Relaxed structures from a DFT study of the aqueous cleavage of the Ge-Ge bond of GeH(OH)2-GeH3 (a cluster model of germanium) by F⁻; 3 further explicit waters

They can include metastable forms and fragments. Learned potentials proposed many of the starting structures.

The reactants' complex (1 F, 2 Ge, 12 H and 5 O atoms, charge -1, singlet), relaxed in B3LYP-D4 in a continuum of water:
20
pbc="F F F"
O 0.817 -1.413 -0.978
Ge 0.225 -1.665 0.711
O -1.271 -0.638 0.896
Ge 1.896 -0.965 2.346
F 1.035 1.156 -1.381
O -0.191 1.897 0.768
O -1.02 1.21 -2.946
O -2.75 -0.442 -1.478
H 0.471 1.939 1.475
H -0.286 -3.114 0.746
H -0.992 0.311 0.945
H 3.153 -1.846 2.217
H 1.323 -1.104 3.77
H 2.277 0.505 2.093
H 0.328 1.654 -0.054
H 0.961 -0.439 -1.15
H -1.335 2.125 -2.981
H -0.211 1.235 -2.357
H -2.171 0.148 -2.011
H -2.258 -0.555 -0.633

The products' complex (1 F, 2 Ge, 12 H and 5 O atoms, charge -1, singlet), relaxed in B3LYP-D4 in a continuum of water:
20
pbc="F F F"
O 0.697 1.144 0.036
Ge -0.01 1.207 -1.652
O -1.346 -0.052 -1.224
Ge 1.169 -2.441 0.9
F 1.422 2.464 -2.072
O -0.536 0.914 2.441
O -2.914 0.669 0.904
O 0.762 0.065 -2.841
H 1.472 1.726 0.07
H -1.032 2.276 -2.055
H -0.972 -0.9 -0.937
H -0.281 -2.41 0.385
H 1.28 -1.581 2.17
H 1.552 -3.895 1.234
H -0.063 0.988 1.572
H 2.114 -1.898 -0.183
H 1.554 0.49 -3.206
H -2.405 0.415 0.093
H -0.26 0.054 2.792
H -2.205 0.765 1.574

An intermediate (1 F, 2 Ge, 12 H and 5 O atoms, charge -1, singlet), relaxed in B3LYP-D4 in a continuum of water:
20
pbc="F F F"
O -0.245 -1.354 -0.343
Ge 0.806 0.162 -0.227
O -0.231 1.038 -1.583
Ge 2.98 -0.014 -1.302
F 1.647 -0.836 1.4
O -0.408 -0.73 3.153
O -2.469 -0.594 1.118
O -2.586 1.733 -0.471
H 0.162 -2.03 0.222
H 0.393 1.22 0.809
H -0.241 0.548 -2.42
H 4.03 0.805 -0.524
H 2.938 0.502 -2.757
H 3.432 -1.489 -1.317
H 0.378 -0.783 2.558
H -1.16 -0.612 2.537
H -2.626 0.27 0.674
H -1.751 -0.982 0.563
H -1.753 1.482 -0.961
H -3.295 1.665 -1.127

An intermediate (1 F, 2 Ge, 12 H and 5 O atoms, charge -1, singlet), relaxed in B3LYP-D4 in a continuum of water:
20
pbc="F F F"
O 1.016 1.968 0.993
Ge -0.677 1.659 1.377
O -1.544 0.792 0.091
Ge 0.084 0.639 -2.763
F -0.673 0.451 2.706
O -1.681 -1.973 0.195
O 0.656 -1.904 1.666
O 2.21 -0.266 0.083
H 1.484 1.163 0.627
H -1.376 2.893 1.921
H -1.066 0.815 -0.806
H 1.407 -0.257 -2.58
H -0.334 -0.058 -4.139
H 0.858 1.858 -3.447
H -1.724 -0.988 0.182
H -2.443 -2.252 0.724
H -0.161 -2.057 1.132
H 0.377 -1.207 2.287
H 1.905 -0.35 -0.841
H 1.679 -0.927 0.593

An intermediate (1 F, 2 Ge, 12 H and 5 O atoms, charge -1, singlet), relaxed in B3LYP-D4 in a continuum of water:
20
pbc="F F F"
O 1.058 1.267 0.41
Ge 1.078 1.239 -1.402
O -0.189 2.234 -2.206
Ge 0.542 -2.764 0.547
F 2.325 2.634 -1.459
O -0.758 0.275 2.199
O -2.52 0.521 0.125
O -0.391 -0.195 -1.314
H 1.675 1.94 0.74
H 1.951 0.244 -2.153
H 0.166 3.117 -2.394
H 2.06 -3.007 0.991
H 0.135 -4.309 0.603
H 0.033 -2.453 2.041
H -0.553 -0.678 2.233
H -1.232 0.081 -0.838
H -0.083 -1.035 -0.836
H -2.024 0.412 0.977
H -0.066 0.64 1.594
H -3.207 -0.163 0.14

A reactant or product on its own (1 F, 1 Ge, 3 H and 2 O atoms, singlet), relaxed in B3LYP-D4 in a continuum of water:
7
pbc="F F F"
O -0.299 1.586 0.169
Ge -0.18 -0.179 0.051
O 1.576 -0.379 -0.089
F -0.837 -0.594 -1.554
H -1.196 1.894 0.381
H -0.923 -1.021 1.074
H 1.858 -1.307 -0.032
